Relaxed point defects in NaTl4In5Se10 (R-3m)

Each is one defect in a periodic cell, named by the atoms that it adds and removes. Nearby atoms may have rearranged, and its site needn't be the most stable one. Unless it was free, the lattice is the bulk crystal's, which may come from another functional.

Tl in place of one Se atom (In80Na16Se159Tl65, charge -1), loosely relaxed in r2SCAN+rVV10:
320
Lattice="-16.0401 0 0 -8.02 -13.8911 0 -8.02 4.6304 37.4284" pbc="T T T"
Na -18.037 -10.421 0.014
Na -14.037 -10.417 0.011
Na -8.008 -7.126 0.007
Na -20.038 -6.951 0.03
Na -16.034 -6.952 0.015
Na -12.026 -6.944 0.04
Na -10.182 -3.383 0.014
Na -5.857 -3.389 0.005
Na -16.038 0.001 0.01
Na -8.015 -0.005 0.039
Se -10.044 -8.242 1.833
Se -5.971 -8.245 1.836
Se -12.173 -4.568 1.836
Se -3.867 -4.583 1.83
Se -10.131 -1.063 1.848
Se -5.905 -1.072 1.838
Se -20.047 -11.579 1.867
Se -16.037 -11.567 1.879
Se -12.036 -11.572 1.869
Se -8.02 -11.589 1.895
Se -18.027 -8.111 1.88
Se -14.037 -8.104 1.881
Se -16.039 -4.638 1.868
Se -14.055 -1.144 1.897
Se -1.985 -1.144 1.894
Tl -8.029 -4.631 2.33
In -22.074 -12.736 3.429
In -18.083 -12.713 3.403
In -14.006 -12.715 3.398
In -10.018 -12.737 3.429
In -20.042 -9.312 3.403
In -16.038 -9.265 3.422
In -12.033 -9.301 3.397
In -8.025 -9.248 3.425
In -5.795 -5.913 3.431
In -18.003 -5.777 3.403
In -14.077 -5.771 3.403
In -16.047 -2.302 3.431
In -12.036 -2.312 3.43
In -4.018 -2.316 3.423
In -10.237 -5.887 3.467
In -8.035 -2.1 3.486
Se -18.028 -3.471 4.949
Se -14.074 -3.467 4.95
Se -22.055 -10.442 4.952
Se -18.048 -10.423 4.955
Se -14.038 -10.422 4.952
Se -10.039 -10.441 4.951
Se -19.972 -6.993 4.954
Se -16.043 -6.953 4.957
Se -12.114 -6.992 4.961
Se -16.045 0.003 4.99
Se -12.062 0.024 4.953
Se -4.001 0.02 4.953
Se -8.022 0.091 4.965
Se -8.003 -7.063 5.088
Se -10.161 -3.393 5.127
Se -5.897 -3.424 5.087
Tl -8.029 -4.627 7.114
Tl -24.061 -11.568 7.216
Tl -20.056 -11.573 7.221
Tl -12.025 -11.575 7.216
Tl -22.06 -8.121 7.2
Tl -10.012 -8.109 7.201
Tl -20.038 -4.623 7.206
Tl -16.044 -4.623 7.218
Tl -12.054 -4.619 7.221
Tl -18.056 -1.162 7.207
Tl -14.029 -1.161 7.212
Tl -6.003 -1.154 7.196
Tl -10.053 -1.131 7.21
Tl -16.039 -11.558 7.31
Tl -18.036 -8.106 7.311
Tl -14.054 -8.111 7.307
Se -24.062 -9.255 9.544
Se -22.057 -5.784 9.534
Se -10.028 -5.782 9.537
Se -20.052 -2.31 9.543
Se -16.043 -2.31 9.547
Se -12.032 -2.309 9.546
Se -8.024 -2.302 9.536
Se -18.047 1.162 9.545
Se -14.034 1.164 9.547
Se -18.045 -12.691 9.587
Se -14.038 -12.704 9.575
Se -20.026 -9.265 9.584
Se -16.047 -9.256 9.583
Se -12.051 -9.262 9.572
Se -18.026 -5.799 9.579
Se -14.063 -5.8 9.579
In -6.027 -3.473 11.047
In -22.063 -10.415 11.066
In -18.054 -10.414 11.118
In -14.034 -10.416 11.103
In -10.027 -10.417 11.063
In -20.062 -6.938 11.064
In -16.045 -6.936 11.109
In -12.034 -6.94 11.064
In -8.023 -6.935 11.05
In -18.052 -3.466 11.064
In -14.041 -3.467 11.066
In -10.024 -3.47 11.051
In -16.046 0.003 11.06
In -12.035 0.003 11.069
In -8.027 0.003 11.066
In -4.012 0.001 11.063
Se -24.069 -11.579 12.604
Se -20.078 -11.584 12.632
Se -16.041 -11.584 12.645
Se -12.022 -11.584 12.624
Se -22.067 -8.102 12.608
Se -18.062 -8.092 12.645
Se -14.035 -8.101 12.643
Se -10.031 -8.101 12.6
Se -20.061 -4.629 12.604
Se -16.05 -4.607 12.628
Se -12.034 -4.629 12.603
Se -8.029 -4.63 12.603
Se -18.052 -1.157 12.605
Se -14.046 -1.156 12.604
Se -10.033 -1.161 12.609
Se -6.024 -1.16 12.602
Tl -24.064 -9.261 14.865
Tl -20.059 -9.258 14.876
Tl -16.041 -9.258 14.874
Tl -12.027 -9.261 14.871
Tl -22.058 -5.786 14.866
Tl -18.05 -5.775 14.876
Tl -14.038 -5.778 14.871
Tl -10.03 -5.787 14.868
Tl -20.053 -2.314 14.863
Tl -16.045 -2.301 14.882
Tl -12.036 -2.312 14.866
Tl -8.023 -2.313 14.868
Tl -18.038 1.153 14.881
Tl -14.049 1.154 14.882
Tl -10.031 1.156 14.875
Tl -6.01 1.153 14.876
Se -26.06 -10.417 17.196
Se -22.055 -10.417 17.196
Se -18.043 -10.413 17.193
Se -14.032 -10.415 17.195
Se -24.058 -6.943 17.19
Se -20.048 -6.941 17.191
Se -16.038 -6.94 17.194
Se -12.028 -6.942 17.191
Se -22.052 -3.469 17.193
Se -18.042 -3.463 17.198
Se -14.033 -3.464 17.197
Se -10.025 -3.468 17.191
Se -20.042 0.001 17.197
Se -16.038 0.005 17.211
Se -12.031 0.002 17.195
Se -8.016 0.003 17.191
In -22.055 -8.102 18.709
In -18.045 -8.101 18.709
In -14.035 -8.101 18.709
In -10.026 -8.103 18.709
In -20.049 -4.631 18.71
In -16.04 -4.63 18.712
In -12.031 -4.631 18.71
In -8.021 -4.631 18.709
In -18.046 -1.157 18.722
In -14.035 -1.157 18.72
In -10.024 -1.155 18.709
In -6.015 -1.156 18.711
In -16.041 2.317 18.72
In -12.028 2.316 18.711
In -8.021 2.315 18.709
In -4.009 2.315 18.712
Se -20.052 -9.263 20.249
Se -16.042 -9.264 20.249
Se -12.035 -9.263 20.25
Se -22.058 -5.791 20.249
Se -10.027 -5.792 20.25
Se -12.029 -2.319 20.25
Se -8.023 -2.319 20.249
Se -24.062 -9.26 20.251
Se -18.047 -5.792 20.251
Se -14.038 -5.792 20.251
Se -20.056 -2.321 20.252
Se -16.043 -2.322 20.258
Se -18.051 1.156 20.259
Se -14.034 1.158 20.256
Se -10.026 1.155 20.251
Se -6.019 1.156 20.251
Tl -26.063 -10.419 22.524
Tl -22.051 -10.419 22.525
Tl -18.042 -10.42 22.525
Tl -14.033 -10.421 22.526
Tl -24.057 -6.949 22.524
Tl -20.046 -6.948 22.525
Tl -16.037 -6.948 22.525
Tl -12.03 -6.949 22.524
Tl -22.052 -3.475 22.525
Tl -18.043 -3.477 22.525
Tl -14.031 -3.476 22.525
Tl -10.023 -3.475 22.524
Tl -20.049 -0.002 22.524
Tl -16.037 -0.002 22.525
Tl -12.026 -0.002 22.524
Tl -8.018 0 22.524
Se -26.06 -8.104 24.832
Se -22.047 -8.103 24.83
Se -18.036 -8.104 24.842
Se -14.029 -8.102 24.837
Se -24.053 -4.63 24.824
Se -20.041 -4.629 24.832
Se -16.034 -4.63 24.837
Se -12.026 -4.63 24.831
Se -22.048 -1.155 24.832
Se -18.039 -1.157 24.831
Se -14.028 -1.157 24.831
Se -10.019 -1.155 24.829
Se -20.043 2.316 24.836
Se -16.034 2.317 24.831
Se -12.023 2.317 24.836
Se -8.014 2.317 24.839
In -24.057 -2.318 26.35
In -28.067 -9.263 26.36
In -24.056 -9.263 26.355
In -20.049 -9.262 26.361
In -16.034 -9.263 26.366
In -26.062 -5.79 26.35
In -22.051 -5.79 26.351
In -18.043 -5.789 26.362
In -14.031 -5.791 26.361
In -20.046 -2.317 26.356
In -16.037 -2.316 26.357
In -12.026 -2.317 26.355
In -22.051 1.155 26.361
In -18.04 1.154 26.357
In -14.033 1.155 26.357
In -10.021 1.153 26.361
Se -26.062 -10.424 27.891
Se -22.059 -10.425 27.892
Se -18.049 -10.426 27.895
Se -14.03 -10.427 27.899
Se -24.06 -6.947 27.881
Se -20.056 -6.948 27.897
Se -16.041 -6.946 27.897
Se -12.023 -6.947 27.895
Se -22.058 -3.479 27.882
Se -18.046 -3.474 27.893
Se -14.033 -3.476 27.891
Se -10.023 -3.48 27.882
Se -20.048 -0.007 27.893
Se -16.04 -0.005 27.891
Se -12.032 -0.008 27.892
Se -8.019 -0.014 27.895
Tl -26.055 -8.105 30.186
Tl -22.066 -8.107 30.186
Tl -18.054 -8.101 30.181
Tl -14.022 -8.1 30.179
Tl -24.06 -4.634 30.179
Tl -20.053 -4.624 30.187
Tl -16.04 -4.621 30.194
Tl -12.024 -4.625 30.185
Tl -22.049 -1.17 30.186
Tl -18.039 -1.155 30.199
Tl -14.041 -1.158 30.197
Tl -10.029 -1.171 30.184
Tl -20.04 2.307 30.193
Tl -16.04 2.307 30.197
Tl -12.042 2.306 30.194
Tl -8.019 2.297 30.179
Se -16.033 -9.26 32.419
Se -28.05 -9.264 32.459
Se -24.054 -9.284 32.49
Se -20.058 -9.262 32.457
Se -26.053 -5.785 32.462
Se -22.054 -5.786 32.461
Se -18.042 -5.776 32.457
Se -14.025 -5.777 32.456
Se -24.054 -2.318 32.463
Se -20.024 -2.303 32.489
Se -16.032 -2.304 32.514
Se -12.043 -2.302 32.488
Se -22.037 1.147 32.456
Se -14.039 1.15 32.514
Se -10.029 1.148 32.453
Se -18.03 1.153 32.511
In -24.056 -6.951 34
In -16.036 -6.958 33.957
In -28.063 -6.945 33.987
In -20.05 -6.944 33.988
In -26.065 -3.474 33.999
In -22.048 -3.474 33.999
In -18.044 -3.471 34.024
In -14.028 -3.473 34.023
In -24.056 -0.001 33.985
In -20.042 -0.006 34.023
In -12.027 -0.005 34.022
In -22.059 3.475 33.954
In -18.035 3.469 34.024
In -14.037 3.47 34.023
In -10.013 3.476 33.954
In -16.037 -0.002 34.062
Se -30.085 -8.116 35.498
Se -26.068 -8.107 35.533
Se -22.055 -8.105 35.531
Se -18.038 -8.115 35.5
Se -16.041 -4.668 35.516
Se -28.068 -4.642 35.533
Se -24.061 -4.635 35.526
Se -20.054 -4.638 35.532
Se -26.059 -1.163 35.529
Se -22.061 -1.163 35.53
Se -24.063 2.324 35.5
Se -20.081 2.327 35.514
Se -12.003 2.328 35.514
Se -18.028 -1.154 35.607
Se -14.052 -1.155 35.606
Se -16.042 2.287 35.611
Na -28.118 -9.242 37.411
Na -20 -9.236 37.415
Na -30.077 -5.85 37.409
Na -18.045 -5.845 37.414
Na -26.014 1.189 37.409
Na -22.112 1.191 37.409

Tl in place of one Se atom (In80Na16Se159Tl65, charge +2, atomic moments summing to 0.5 μB), relaxed in r2SCAN+rVV10:
320
Lattice="-16.0401 0 0 -8.02 -13.8911 0 -8.02 4.6304 37.4284" pbc="T T T"
Na -14.032 -3.474 -0.004
Na 0 -0.001 -0.002
Se -20.049 -11.571 1.882
Se -16.04 -11.572 1.882
Se -12.029 -11.57 1.882
Se -8.02 -11.569 1.888
Se -18.046 -8.098 1.884
Se -14.032 -8.097 1.885
Se -10.023 -8.094 1.894
Se -6.015 -8.093 1.893
Se -16.038 -4.627 1.885
Se -12.024 -4.627 1.895
Se -8.018 -4.628 1.899
Se -4.013 -4.626 1.893
Se -14.033 -1.154 1.889
Se -10.02 -1.155 1.89
Se -6.016 -1.155 1.891
Se -2.006 -1.154 1.889
In -22.057 -12.731 3.414
In -18.052 -12.732 3.412
In -14.037 -12.732 3.409
In -10.032 -12.732 3.415
In -20.055 -9.262 3.413
In -16.043 -9.26 3.408
In -12.033 -9.261 3.413
In -8.023 -9.259 3.422
In -18.048 -5.786 3.413
In -14.04 -5.787 3.416
In -10.025 -5.785 3.43
In -6.02 -5.784 3.43
In -16.044 -2.317 3.415
In -12.033 -2.313 3.42
In -8.023 -2.316 3.426
In -4.014 -2.314 3.423
Se -18.049 -10.419 4.945
Se -14.045 -10.42 4.944
Se -20.05 -6.952 4.95
Se -16.049 -6.952 4.949
Se -16.047 -0.001 4.944
Se -8.026 0.008 4.945
Se -4.019 0.002 4.95
Se -22.059 -10.421 4.951
Se -10.034 -10.42 4.951
Se -12.042 -6.95 4.952
Se -8.025 -6.952 4.967
Se -18.049 -3.477 4.952
Se -14.042 -3.476 4.951
Se -10.034 -3.467 4.963
Se -6.018 -3.467 4.965
Se -12.037 0 4.95
Tl -24.062 -11.574 7.195
Tl -20.045 -11.572 7.202
Tl -16.043 -11.57 7.194
Tl -12.042 -11.567 7.205
Tl -22.045 -8.106 7.216
Tl -18.044 -8.11 7.2
Tl -14.044 -8.111 7.193
Tl -10.039 -8.106 7.22
Tl -20.048 -4.64 7.212
Tl -16.042 -4.642 7.203
Tl -12.037 -4.638 7.213
Tl -8.022 -4.627 7.228
Tl -18.051 -1.157 7.19
Tl -14.04 -1.154 7.194
Tl -10.021 -1.142 7.21
Tl -6.024 -1.141 7.215
Se -24.06 -9.256 9.52
Se -22.052 -5.79 9.531
Se -18.043 -5.812 9.54
Se -14.037 -5.812 9.537
Se -10.028 -5.788 9.532
Se -20.059 -2.313 9.513
Se -16.042 -2.324 9.513
Se -12.023 -2.31 9.51
Se -8.02 -2.302 9.53
Se -18.057 1.164 9.515
Se -14.03 1.164 9.521
Se -18.036 -12.705 9.558
Se -14.052 -12.707 9.555
Se -20.031 -9.268 9.558
Se -16.037 -9.264 9.583
Se -12.053 -9.257 9.555
In -22.054 -10.408 11.03
In -10.038 -10.406 11.018
In -8.023 -6.942 11.047
In -18.062 -3.491 11.006
In -14.026 -3.493 11
In -10.023 -3.473 11.045
In -6.025 -3.475 11.045
In -16.046 -0.001 11.001
In -12.016 0 11.018
In -4.032 -0.001 11.013
In -18.038 -10.41 11.091
In -14.05 -10.407 11.095
In -16.041 -6.971 11.065
In -20.059 -6.948 11.063
In -12.028 -6.942 11.068
In -8.025 -0.003 11.071
Se -24.072 -11.584 12.562
Se -20.096 -11.604 12.613
Se -16.052 -11.593 12.642
Se -12.014 -11.596 12.598
Se -22.071 -8.111 12.585
Se -18.068 -8.099 12.634
Se -14.022 -8.092 12.648
Se -10.022 -8.111 12.581
Se -20.053 -4.625 12.576
Se -16.049 -4.638 12.562
Se -12.037 -4.619 12.576
Se -8.026 -4.631 12.583
Se -18.049 -1.166 12.558
Se -14.047 -1.171 12.551
Se -10.042 -1.166 12.583
Se -6.011 -1.165 12.581
Tl -16.038 -2.4 14.57
Tl -18.081 1.18 14.646
Tl -14.022 1.168 14.665
Tl -22.06 -5.782 14.848
Tl -10.024 -5.783 14.842
Tl -8.022 -2.318 14.848
Tl -24.06 -9.266 14.866
Tl -20.08 -9.28 14.875
Tl -11.995 -9.29 14.875
Tl -16.038 -9.249 14.886
Tl -18.035 -5.728 14.881
Tl -14.049 -5.717 14.881
Tl -20.04 -2.309 14.871
Tl -12.041 -2.304 14.874
Tl -10.068 1.141 14.883
Tl -5.97 1.139 14.883
Tl -16.09 -0.186 16.875
Se -20.033 -6.935 17.133
Se -12.042 -6.939 17.121
Se -8.014 0.017 17.139
Se -25.981 -10.502 17.212
Se -22.125 -10.496 17.215
Se -18.047 -10.415 17.155
Se -14.021 -10.416 17.151
Se -24.056 -6.953 17.158
Se -16.035 -6.919 17.152
Se -22.034 -3.456 17.169
Se -10.038 -3.457 17.16
Se -17.999 -3.325 17.229
Se -14.077 -3.326 17.221
Se -19.925 -0.028 17.232
Se -12.139 -0.017 17.231
In -20.043 -11.567 18.693
In -16.036 -11.567 18.691
In -12.03 -11.573 18.687
In -22.041 -8.079 18.683
In -18.039 -8.096 18.685
In -14.033 -8.097 18.684
In -10.038 -8.079 18.676
In -20.069 -4.65 18.695
In -16.038 -4.615 18.69
In -12.015 -4.646 18.682
In -8.022 -4.63 18.707
In -9.998 -1.155 18.688
In -6.047 -1.155 18.692
In -24.059 -11.364 18.974
In -13.853 -1.252 19.026
In -18.24 -1.263 19.056
Se -20.063 -9.258 20.2
Se -16.04 -9.254 20.211
Se -12.016 -9.262 20.194
Se -22.058 -5.795 20.212
Se -18.053 -5.767 20.194
Se -14.029 -5.768 20.19
Se -10.031 -5.794 20.206
Se -8.025 -2.315 20.212
Se -10.033 1.147 20.205
Se -6.006 1.146 20.203
Se -24.063 -9.122 20.332
Se -11.906 -2.39 20.349
Se -16.044 -2.303 20.316
Se -18.022 1.156 20.278
Se -14.064 1.157 20.272
Se -20.191 -2.394 20.363
Tl -18.043 -10.418 22.536
Tl -14.026 -10.419 22.532
Tl -20.053 -6.936 22.539
Tl -16.035 -6.934 22.535
Tl -12.023 -6.94 22.53
Tl -8.015 -0.012 22.54
Tl -26.076 -10.393 22.61
Tl -22.031 -10.396 22.606
Tl -24.061 -6.861 22.634
Tl -18.048 -3.503 22.625
Tl -14.021 -3.502 22.622
Tl -9.946 -3.524 22.641
Tl -20.069 0.014 22.618
Tl -16.035 0.008 22.624
Tl -12.005 0.014 22.61
Tl -22.138 -3.525 22.652
Se -26.056 -8.089 24.838
Se -22.054 -8.089 24.833
Se -18.038 -8.099 24.807
Se -14.028 -8.101 24.807
Se -20.058 -4.632 24.839
Se -16.033 -4.63 24.829
Se -12.01 -4.635 24.84
Se -22.052 -1.168 24.834
Se -18.045 -1.16 24.834
Se -14.022 -1.161 24.832
Se -10.014 -1.168 24.832
Se -20.044 2.317 24.827
Se -16.032 2.328 24.831
Se -12.021 2.318 24.826
Se -8.011 2.313 24.805
Se -24.057 -4.634 24.935
In -16.035 -9.266 26.342
In -28.072 -9.261 26.364
In -24.056 -9.262 26.376
In -20.041 -9.26 26.361
In -26.073 -5.796 26.43
In -22.043 -5.795 26.424
In -18.04 -5.797 26.365
In -14.033 -5.798 26.365
In -24.056 -2.31 26.421
In -20.047 -2.319 26.38
In -16.036 -2.321 26.377
In -12.027 -2.32 26.377
In -22.057 1.159 26.363
In -18.043 1.159 26.374
In -14.028 1.158 26.373
In -10.016 1.158 26.36
Se -26.069 -10.422 27.882
Se -22.047 -10.423 27.881
Se -18.039 -10.421 27.868
Se -14.039 -10.422 27.871
Se -24.059 -6.972 27.922
Se -20.036 -6.96 27.89
Se -16.039 -6.96 27.871
Se -12.044 -6.961 27.894
Se -22.038 -3.468 27.923
Se -18.042 -3.485 27.883
Se -14.036 -3.485 27.882
Se -10.041 -3.466 27.923
Se -20.053 0 27.88
Se -16.039 -0.004 27.878
Se -12.024 0 27.88
Se -8.021 0.007 27.886
Tl -26.071 -8.116 30.22
Tl -22.041 -8.117 30.222
Tl -18.032 -8.114 30.215
Tl -14.043 -8.115 30.217
Tl -24.057 -4.633 30.217
Tl -20.034 -4.639 30.219
Tl -16.036 -4.644 30.2
Tl -12.04 -4.638 30.22
Tl -18.041 -1.161 30.201
Tl -14.03 -1.162 30.2
Tl -22.049 -1.148 30.219
Tl -10.024 -1.147 30.221
Tl -20.052 2.316 30.201
Tl -16.036 2.314 30.201
Tl -12.02 2.315 30.198
Tl -8.017 2.322 30.214
Se -28.066 -9.262 32.476
Se -24.052 -9.262 32.469
Se -20.034 -9.263 32.476
Se -16.033 -9.263 32.485
Se -26.059 -5.789 32.472
Se -22.044 -5.789 32.47
Se -18.033 -5.794 32.477
Se -14.031 -5.794 32.476
Se -24.051 -2.313 32.47
Se -20.042 -2.316 32.469
Se -16.03 -2.319 32.463
Se -12.022 -2.316 32.469
Se -22.049 1.162 32.479
Se -18.038 1.159 32.461
Se -14.024 1.157 32.466
Se -10.013 1.165 32.476
In -20.043 -6.951 34.002
In -28.067 -6.949 34.004
In -24.054 -6.948 34.001
In -16.034 -6.948 34.014
In -26.059 -3.474 34.001
In -22.05 -3.475 34.001
In -18.037 -3.476 34
In -14.032 -3.477 34.001
In -24.056 -0.001 34.004
In -20.041 0 34.001
In -16.037 -0.003 33.989
In -12.023 0 34.001
In -22.047 3.47 34.013
In -18.041 3.467 34.001
In -14.026 3.47 34.001
In -10.02 3.469 34.015
Se -30.075 -8.109 35.543
Se -26.065 -8.11 35.532
Se -22.056 -8.109 35.532
Se -18.044 -8.109 35.542
Se -28.071 -4.634 35.532
Se -24.061 -4.636 35.533
Se -20.05 -4.635 35.531
Se -16.041 -4.632 35.538
Se -26.067 -1.163 35.534
Se -22.053 -1.162 35.532
Se -18.044 -1.164 35.53
Se -14.038 -1.161 35.526
Se -24.058 2.308 35.542
Se -20.047 2.307 35.539
Se -16.039 2.308 35.528
Se -12.034 2.307 35.539
Na -26.067 -5.787 37.416
Na -22.057 -5.787 37.417
Na -18.046 -5.786 37.422
Na -14.037 -5.785 37.423
Na -24.061 -2.314 37.418
Na -20.049 -2.314 37.419
Na -16.041 -2.314 37.421
Na -12.034 -2.313 37.418
Na -18.043 1.156 37.423
Na -14.037 1.157 37.422
Na -10.027 1.158 37.423
Na -20.049 4.629 37.423
Na -16.04 4.629 37.418
Na -12.032 4.63 37.422
